Relaxed structures: P4/nmm BiOCl(001) on I41/a SrWO4(001)

2 cells of BiOCl(001) on 1 of SrWO4(001), with [1-10] along [100]; the film is strained by −1.8% and −1.8% in the plane and +2.8% along its normal. The learned potential PET-MAD placed the film on the substrate, for up to three pairs of terminations. DFT then relaxed up to 6 Å on each side of the interface, with the rest of the substrate held and the rest of the film rigid, and the same atoms of each slab alone.

The interface (12 Bi, 12 Cl, 40 O, 7 Sr and 7 W atoms), relaxed in r2SCAN+rVV10:
78
Lattice="5.4062 0 0 0 5.4062 0 0 0 56" pbc="T T F"
O 4.549 1.18 7.101
O 0.85 4.234 7.1
W 5.401 0.002 8.101
Sr 2.697 2.704 8.052
O 1.288 0.875 9.019
O 4.111 4.533 9.018
O 4.134 1.89 10.007
O 1.267 3.517 10.008
Sr 2.701 0 10.981
W 5.404 2.703 10.969
O 0.777 1.449 11.968
O 4.627 3.958 11.968
O 3.48 1.431 12.968
O 1.926 3.975 12.968
Sr 0 0 13.956
W 2.703 2.703 13.956
O 1.431 1.926 14.945
O 3.975 3.48 14.945
O 3.975 0.777 15.928
O 1.431 4.629 15.928
W 2.703 0 16.917
Sr 0 2.703 16.917
O 1.926 1.272 17.905
O 3.48 4.134 17.905
O 4.629 1.272 18.889
O 0.777 4.134 18.889
W 0 0 19.878
Sr 2.703 2.703 19.878
O 1.272 0.777 20.866
O 4.134 4.629 20.866
O 4.162 1.924 21.864
O 1.245 3.482 21.864
Sr 2.704 0 22.831
W 0 2.703 22.875
O 0.828 1.432 23.833
O 4.58 3.974 23.833
O 3.6 1.452 24.764
O 1.808 3.953 24.765
W 2.704 2.703 25.703
Sr 0.001 0 25.775
O 1.564 1.797 26.713
O 3.845 3.608 26.713
Cl 4.132 1.2 28.453
Cl 1.277 4.203 28.454
Bi 1.353 1.351 29.812
Bi 4.057 4.052 29.812
O 0.002 2.702 31.096
O 2.705 2.701 31.108
O 0.002 5.405 31.083
O 2.705 5.405 31.086
Bi 4.054 1.353 32.371
Bi 1.355 4.05 32.371
Cl 1.353 1.35 33.738
Cl 4.056 4.053 33.738
Cl 4.056 1.351 35.992
Cl 1.353 4.054 35.992
Bi 1.35 1.35 37.359
Bi 4.053 4.053 37.359
O 2.701 2.7 38.642
O 5.404 2.701 38.645
O 2.701 5.404 38.645
O 5.404 5.403 38.642
Bi 4.057 1.351 39.928
Bi 1.354 4.054 39.928
Cl 1.353 1.35 41.295
Cl 4.056 4.053 41.295
Cl 4.056 1.351 43.549
Cl 1.353 4.054 43.549
Bi 1.347 1.354 44.917
Bi 4.05 4.057 44.917
O 2.7 0.001 46.195
O 5.401 0 46.194
O 2.698 2.703 46.194
O 5.403 2.704 46.195
Bi 4.052 1.352 47.475
Bi 1.349 4.055 47.475
Cl 1.349 1.353 48.884
Cl 4.052 4.056 48.884

The strained slab of P4/nmm BiOCl(001) alone (12 Bi, 12 Cl and 12 O atoms), relaxed in r2SCAN+rVV10:
36
Lattice="5.4062 0 0 0 5.4062 0 0 0 33.6" pbc="T T F"
Cl 4.058 1.35 6.557
Cl 1.355 4.053 6.557
Bi 1.354 1.351 7.967
Bi 4.057 4.054 7.967
O 2.704 0 9.248
O 0.001 2.703 9.248
O 2.705 2.702 9.248
O 0.002 5.405 9.248
Bi 4.055 1.353 10.523
Bi 1.352 4.056 10.523
Cl 1.356 1.349 11.896
Cl 4.059 4.052 11.896
Cl 4.058 1.35 14.151
Cl 1.355 4.053 14.151
Bi 1.352 1.349 15.518
Bi 4.055 4.052 15.518
O 0.001 2.7 16.803
O 2.704 2.699 16.801
O 0.001 5.402 16.801
O 2.704 5.403 16.803
Bi 4.059 1.35 18.086
Bi 1.356 4.053 18.086
Cl 1.356 1.349 19.453
Cl 4.059 4.052 19.453
Cl 4.058 1.35 21.707
Cl 1.355 4.053 21.707
Bi 1.35 1.353 23.076
Bi 4.053 4.056 23.076
O 0 2.703 24.353
O 2.701 2.702 24.352
O 2.703 5.405 24.353
O 5.404 5.405 24.352
Bi 4.054 1.351 25.634
Bi 1.351 4.054 25.634
Cl 1.351 1.351 27.043
Cl 4.054 4.054 27.043
